Relaxed structures from a DFT study of TaHCl4 adsorbed on Al-terminated Al3Ta(110)

They can include metastable forms and reference structures, such as a clean host or a free molecule. Learned potentials proposed many of the starting structures, and made any amorphous part.

A slab (Al66Cl4HTa19), relaxed in rev-vdW-DF2 with the first 48 atoms held:
90
Lattice="10.8783 0 0 -2.7196 12.8247 0 0 0 25" pbc="T T F"
Al 1.36 2.138 6
Al 4.079 2.138 6
Al 6.799 2.138 6
Al 9.518 2.138 6
Al -1.36 6.412 6
Al 1.36 6.412 6
Al 4.079 6.412 6
Al 6.799 6.412 6
Al -1.36 10.687 6
Al 1.36 10.687 6
Al 4.079 10.687 6
Al 6.799 10.687 6
Al 0 0 7.36
Ta 2.72 0 7.36
Al 5.439 0 7.36
Ta 8.159 0 7.36
Ta 0 4.275 7.36
Al 2.72 4.275 7.36
Ta 5.439 4.275 7.36
Al 8.159 4.275 7.36
Al 0 8.55 7.36
Ta 2.72 8.55 7.36
Al 5.439 8.55 7.36
Ta 8.159 8.55 7.36
Al 1.36 2.138 8.72
Al 4.079 2.138 8.72
Al 6.799 2.138 8.72
Al 9.518 2.138 8.72
Al -1.36 6.412 8.72
Al 1.36 6.412 8.72
Al 4.079 6.412 8.72
Al 6.799 6.412 8.72
Al -1.36 10.687 8.72
Al 1.36 10.687 8.72
Al 4.079 10.687 8.72
Al 6.799 10.687 8.72
Ta 0 0 10.079
Al 2.72 0 10.079
Ta 5.439 0 10.079
Al 8.159 0 10.079
Al 0 4.275 10.079
Ta 2.72 4.275 10.079
Al 5.439 4.275 10.079
Ta 8.159 4.275 10.079
Ta 0 8.55 10.079
Al 2.72 8.55 10.079
Ta 5.439 8.55 10.079
Al 8.159 8.55 10.079
Al 1.36 2.133 11.395
Al 4.082 2.142 11.437
Al 6.795 2.143 11.416
Al 9.515 2.136 11.384
Al -1.361 6.42 11.405
Al 1.365 6.415 11.387
Al 4.081 6.402 11.426
Al -1.359 10.686 11.417
Al 1.358 10.693 11.417
Al 4.079 10.689 11.418
Al 6.802 10.682 11.416
Al 6.791 6.407 11.453
Ta 2.715 0.02 12.785
Ta 8.164 0.017 12.788
Ta 0.001 4.274 12.772
Ta 5.43 4.253 12.814
Ta 2.719 8.53 12.781
Ta 8.161 8.53 12.796
Al 2.711 4.271 12.944
Al 8.165 4.275 12.923
Al 5.437 0.038 13.05
Al -0.001 8.57 12.997
Al 5.44 8.57 13.008
Al -2.715 12.802 12.984
Al 1.343 2.128 14.022
Al 9.554 2.128 14.003
Al -1.343 6.426 14.042
Al 1.322 6.427 14.018
Al 6.837 2.151 14.119
Al 4.072 6.472 14.136
Al -1.356 10.69 14.057
Al 1.367 10.689 14.059
Al 4.074 10.697 14.067
Al 6.797 10.694 14.067
Al 4.047 2.133 14.188
Al 6.793 6.431 14.187
Ta 5.454 4.5 15.7
H 6.917 5.621 15.704
Cl 3.254 5.671 16.223
Cl 7.3 2.844 16.284
Cl 4.041 2.465 16.482
Cl 5.854 5.179 17.959

A slab (Al66Cl4HTa19), relaxed in rev-vdW-DF2 with the first 48 atoms held:
90
Lattice="10.8783 0 0 -2.7196 12.8247 0 0 0 25" pbc="T T F"
Al 1.36 2.138 6
Al 4.079 2.138 6
Al 6.799 2.138 6
Al 9.518 2.138 6
Al -1.36 6.412 6
Al 1.36 6.412 6
Al 4.079 6.412 6
Al 6.799 6.412 6
Al -1.36 10.687 6
Al 1.36 10.687 6
Al 4.079 10.687 6
Al 6.799 10.687 6
Al 0 0 7.36
Ta 2.72 0 7.36
Al 5.439 0 7.36
Ta 8.159 0 7.36
Ta 0 4.275 7.36
Al 2.72 4.275 7.36
Ta 5.439 4.275 7.36
Al 8.159 4.275 7.36
Al 0 8.55 7.36
Ta 2.72 8.55 7.36
Al 5.439 8.55 7.36
Ta 8.159 8.55 7.36
Al 1.36 2.138 8.72
Al 4.079 2.138 8.72
Al 6.799 2.138 8.72
Al 9.518 2.138 8.72
Al -1.36 6.412 8.72
Al 1.36 6.412 8.72
Al 4.079 6.412 8.72
Al 6.799 6.412 8.72
Al -1.36 10.687 8.72
Al 1.36 10.687 8.72
Al 4.079 10.687 8.72
Al 6.799 10.687 8.72
Ta 0 0 10.079
Al 2.72 0 10.079
Ta 5.439 0 10.079
Al 8.159 0 10.079
Al 0 4.275 10.079
Ta 2.72 4.275 10.079
Al 5.439 4.275 10.079
Ta 8.159 4.275 10.079
Ta 0 8.55 10.079
Al 2.72 8.55 10.079
Ta 5.439 8.55 10.079
Al 8.159 8.55 10.079
Al 1.361 2.138 11.445
Al 4.075 2.126 11.427
Al 6.795 2.142 11.388
Al 9.514 2.148 11.393
Al -1.358 6.413 11.413
Al 1.362 6.413 11.417
Al 4.085 6.41 11.415
Al 6.803 6.413 11.412
Al -1.357 10.689 11.447
Al 1.356 10.698 11.425
Al 4.074 10.683 11.388
Al 6.795 10.676 11.393
Ta 0.002 4.271 12.783
Ta 5.449 4.256 12.776
Ta 2.729 8.568 12.779
Ta 8.161 8.554 12.78
Ta 5.412 12.823 12.761
Ta 2.713 0.001 12.948
Al 10.812 0.001 12.896
Al 5.454 0 12.975
Al 2.721 4.292 13.025
Al 8.166 4.298 12.991
Al 0.002 8.537 13.024
Al 5.447 8.523 12.993
Al 9.506 2.143 14.013
Al 6.844 2.16 14.008
Al 4.126 10.664 14.007
Al 6.79 10.68 14.013
Al 4.118 2.232 14.138
Al -1.351 6.408 14.057
Al 1.371 6.422 14.066
Al 4.083 6.413 14.061
Al 6.8 6.407 14.053
Al 1.396 10.598 14.134
Al 1.327 2.257 14.178
Al -1.394 10.563 14.182
H -1.162 12.817 14.427
Ta 0.241 12.823 15.657
Cl 1.235 1.62 16.487
Cl 4.557 1.666 16.494
Cl -1.467 11.182 16.494
Cl 1.86 11.169 16.486

A slab (Al66Cl4HTa19), relaxed in rev-vdW-DF2 with the first 48 atoms held:
90
Lattice="10.8783 0 0 -2.7196 12.8247 0 0 0 25" pbc="T T F"
Al 1.36 2.138 6
Al 4.079 2.138 6
Al 6.799 2.138 6
Al 9.518 2.138 6
Al -1.36 6.412 6
Al 1.36 6.412 6
Al 4.079 6.412 6
Al 6.799 6.412 6
Al -1.36 10.687 6
Al 1.36 10.687 6
Al 4.079 10.687 6
Al 6.799 10.687 6
Al 0 0 7.36
Ta 2.72 0 7.36
Al 5.439 0 7.36
Ta 8.159 0 7.36
Ta 0 4.275 7.36
Al 2.72 4.275 7.36
Ta 5.439 4.275 7.36
Al 8.159 4.275 7.36
Al 0 8.55 7.36
Ta 2.72 8.55 7.36
Al 5.439 8.55 7.36
Ta 8.159 8.55 7.36
Al 1.36 2.138 8.72
Al 4.079 2.138 8.72
Al 6.799 2.138 8.72
Al 9.518 2.138 8.72
Al -1.36 6.412 8.72
Al 1.36 6.412 8.72
Al 4.079 6.412 8.72
Al 6.799 6.412 8.72
Al -1.36 10.687 8.72
Al 1.36 10.687 8.72
Al 4.079 10.687 8.72
Al 6.799 10.687 8.72
Ta 0 0 10.079
Al 2.72 0 10.079
Ta 5.439 0 10.079
Al 8.159 0 10.079
Al 0 4.275 10.079
Ta 2.72 4.275 10.079
Al 5.439 4.275 10.079
Ta 8.159 4.275 10.079
Ta 0 8.55 10.079
Al 2.72 8.55 10.079
Ta 5.439 8.55 10.079
Al 8.159 8.55 10.079
Al 1.364 2.136 11.412
Al 4.084 2.128 11.397
Al 6.802 2.132 11.394
Al 9.518 2.141 11.427
Al 1.361 6.406 11.398
Al 4.08 6.419 11.407
Al 6.798 6.419 11.401
Al 9.516 6.415 11.419
Al -1.362 10.687 11.416
Al 1.363 10.684 11.412
Al 4.081 10.689 11.413
Al 6.796 10.688 11.417
Ta 2.73 0 12.764
Ta 8.157 0.02 12.788
Ta 5.434 4.274 12.764
Ta 2.724 8.539 12.777
Ta 8.152 8.541 12.784
Ta 0.034 4.269 12.921
Al 10.872 0.012 13.019
Al 2.761 4.253 12.989
Al 8.142 4.275 12.959
Al -0.012 8.549 13.006
Al 5.438 8.564 13.001
Al 2.724 12.801 12.991
Al 4.115 2.113 14.024
Al 6.765 2.13 14.012
Al 6.76 6.417 14.025
Al 1.414 6.489 14.03
Al 1.421 2.027 14.113
Al 9.454 2.155 14.145
Al 4.104 6.415 14.057
Al 9.439 6.445 14.137
Al -1.36 10.693 14.061
Al 1.36 10.684 14.052
Al 4.083 10.689 14.053
Al 6.801 10.69 14.062
H 0.884 6.148 15.615
Ta 0.345 4.397 15.664
Cl 1.233 2.057 16.392
Cl 9.209 3.006 16.37
Cl 2.583 4.766 16.546
Cl 9.553 6.096 16.501

A slab (Al66Cl4HTa19), relaxed in rev-vdW-DF2 with the first 48 atoms held:
90
Lattice="10.8783 0 0 -2.7196 12.8247 0 0 0 25" pbc="T T F"
Al 1.36 2.138 6
Al 4.079 2.138 6
Al 6.799 2.138 6
Al 9.518 2.138 6
Al -1.36 6.412 6
Al 1.36 6.412 6
Al 4.079 6.412 6
Al 6.799 6.412 6
Al -1.36 10.687 6
Al 1.36 10.687 6
Al 4.079 10.687 6
Al 6.799 10.687 6
Al 0 0 7.36
Ta 2.72 0 7.36
Al 5.439 0 7.36
Ta 8.159 0 7.36
Ta 0 4.275 7.36
Al 2.72 4.275 7.36
Ta 5.439 4.275 7.36
Al 8.159 4.275 7.36
Al 0 8.55 7.36
Ta 2.72 8.55 7.36
Al 5.439 8.55 7.36
Ta 8.159 8.55 7.36
Al 1.36 2.138 8.72
Al 4.079 2.138 8.72
Al 6.799 2.138 8.72
Al 9.518 2.138 8.72
Al -1.36 6.412 8.72
Al 1.36 6.412 8.72
Al 4.079 6.412 8.72
Al 6.799 6.412 8.72
Al -1.36 10.687 8.72
Al 1.36 10.687 8.72
Al 4.079 10.687 8.72
Al 6.799 10.687 8.72
Ta 0 0 10.079
Al 2.72 0 10.079
Ta 5.439 0 10.079
Al 8.159 0 10.079
Al 0 4.275 10.079
Ta 2.72 4.275 10.079
Al 5.439 4.275 10.079
Ta 8.159 4.275 10.079
Ta 0 8.55 10.079
Al 2.72 8.55 10.079
Ta 5.439 8.55 10.079
Al 8.159 8.55 10.079
Al 1.353 2.133 11.412
Al 4.076 2.142 11.415
Al 6.798 2.14 11.415
Al 9.514 2.134 11.416
Al -1.355 6.417 11.4
Al 1.358 6.421 11.402
Al 4.078 6.409 11.426
Al 6.803 6.405 11.434
Al -1.356 10.682 11.4
Al 1.357 10.679 11.401
Al 4.077 10.692 11.427
Al 6.803 10.693 11.433
Ta 2.705 0.005 12.78
Ta 8.156 0.001 12.778
Ta -0.012 4.267 12.782
Ta 5.434 4.275 12.776
Ta 2.741 8.549 12.85
Al 5.484 8.548 12.838
Ta 8.183 8.55 12.767
Al 5.422 0.022 12.987
Al 2.703 4.255 12.984
Al 8.15 4.28 13.022
Al 0.015 8.55 13.018
Al 8.151 12.818 13.018
Al -1.356 6.429 14.022
Al 1.325 6.392 14.037
Al -1.353 10.673 14.023
Al 1.328 10.706 14.037
Al 1.349 2.138 14.055
Al 4.078 2.145 14.059
Al 6.792 2.14 14.057
Al 9.502 2.126 14.057
Al 4.064 6.29 14.125
Al 4.062 10.809 14.125
Al 6.775 6.397 14.167
Al 6.773 10.7 14.166
H 3.338 8.549 14.692
Ta 5.075 8.551 15.487
Cl 3.602 6.782 16.478
Cl 6.778 6.916 16.458
Cl 6.778 10.188 16.457
Cl 3.603 10.316 16.481

A slab (Al66Cl4HTa19), relaxed in rev-vdW-DF2 with the first 48 atoms held:
90
Lattice="10.8783 0 0 -2.7196 12.8247 0 0 0 25" pbc="T T F"
Al 1.36 2.138 6
Al 4.079 2.138 6
Al 6.799 2.138 6
Al 9.518 2.138 6
Al -1.36 6.412 6
Al 1.36 6.412 6
Al 4.079 6.412 6
Al 6.799 6.412 6
Al -1.36 10.687 6
Al 1.36 10.687 6
Al 4.079 10.687 6
Al 6.799 10.687 6
Al 0 0 7.36
Ta 2.72 0 7.36
Al 5.439 0 7.36
Ta 8.159 0 7.36
Ta 0 4.275 7.36
Al 2.72 4.275 7.36
Ta 5.439 4.275 7.36
Al 8.159 4.275 7.36
Al 0 8.55 7.36
Ta 2.72 8.55 7.36
Al 5.439 8.55 7.36
Ta 8.159 8.55 7.36
Al 1.36 2.138 8.72
Al 4.079 2.138 8.72
Al 6.799 2.138 8.72
Al 9.518 2.138 8.72
Al -1.36 6.412 8.72
Al 1.36 6.412 8.72
Al 4.079 6.412 8.72
Al 6.799 6.412 8.72
Al -1.36 10.687 8.72
Al 1.36 10.687 8.72
Al 4.079 10.687 8.72
Al 6.799 10.687 8.72
Ta 0 0 10.079
Al 2.72 0 10.079
Ta 5.439 0 10.079
Al 8.159 0 10.079
Al 0 4.275 10.079
Ta 2.72 4.275 10.079
Al 5.439 4.275 10.079
Ta 8.159 4.275 10.079
Ta 0 8.55 10.079
Al 2.72 8.55 10.079
Ta 5.439 8.55 10.079
Al 8.159 8.55 10.079
Al 1.362 2.144 11.4
Al 4.08 2.144 11.408
Al 6.798 2.131 11.399
Al 9.521 2.14 11.42
Al -1.358 6.413 11.416
Al 1.358 6.407 11.41
Al 4.077 6.414 11.412
Al 6.8 6.416 11.421
Al -1.364 10.682 11.394
Al 1.355 10.678 11.396
Al 4.075 10.686 11.413
Al 6.799 10.691 11.426
Ta 2.724 -0.001 12.763
Ta 0.006 4.261 12.778
Ta 5.437 4.269 12.783
Ta 2.709 8.552 12.76
Ta 8.16 8.567 12.792
Ta 5.404 12.819 12.923
Al 0.016 0.002 12.959
Al 2.721 4.285 12.999
Al 8.171 4.276 13.009
Al -0.003 8.527 12.991
Al 5.445 8.563 13.019
Al 2.678 12.804 12.988
Al 1.396 2.14 14.026
Al 6.746 2.213 14.031
Al 1.358 6.411 14.046
Al -1.323 10.681 14.011
Al 1.326 10.664 14.025
Al 4.053 2.138 14.057
Al 9.6 2.174 14.136
Al 4.079 6.42 14.052
Al 6.798 6.413 14.067
Al 9.516 6.412 14.061
Al 4.015 10.576 14.113
Al 6.864 10.706 14.144
H 7.262 1.868 15.621
Ta 7.816 0.12 15.663
Cl 4.224 10.593 16.389
Cl 7.117 11.564 16.366
Cl 5.571 0.464 16.537
Cl 9.481 1.826 16.496
